Relaxed crystal structures

TbNi4Au (F-43m), relaxed in r2SCAN:
{"group": "F-43m", "cell": {"a": 6.924}, "sites": [["Tb", "4a", 0, 0, 0], ["Ni", "16e", 0.6242, 0.6242, 0.6242], ["Au", "4c", 0.25, 0.25, 0.25]]}

KNaAu4 (F-43m), relaxed in r2SCAN:
{"group": "F-43m", "cell": {"a": 7.988}, "sites": [["K", "4a", 0, 0, 0], ["Au", "16e", 0.6247, 0.6247, 0.6247], ["Na", "4c", 0.25, 0.25, 0.25]]}

RbKAu4 (F-43m), relaxed in r2SCAN:
{"group": "F-43m", "cell": {"a": 8.232}, "sites": [["K", "4a", 0, 0, 0], ["Au", "16e", 0.6252, 0.6252, 0.6252], ["Rb", "4c", 0.25, 0.25, 0.25]]}

RbNaAu4 (F-43m), relaxed in r2SCAN:
{"group": "F-43m", "cell": {"a": 8.084}, "sites": [["Na", "4a", 0, 0, 0], ["Au", "16e", 0.6255, 0.6255, 0.6255], ["Rb", "4c", 0.25, 0.25, 0.25]]}

CaAg4Au (F-43m), relaxed in r2SCAN:
{"group": "F-43m", "cell": {"a": 7.79}, "sites": [["Ca", "4a", 0, 0, 0], ["Ag", "16e", 0.6247, 0.6247, 0.6247], ["Au", "4c", 0.25, 0.25, 0.25]]}

KNaAu4 (F-43m), relaxed in BEEF-vdW:
{"group": "F-43m", "cell": {"a": 8.218}, "sites": [["K", "4a", 0, 0, 0], ["Au", "16e", 0.6246, 0.6246, 0.6246], ["Na", "4c", 0.25, 0.25, 0.25]]}
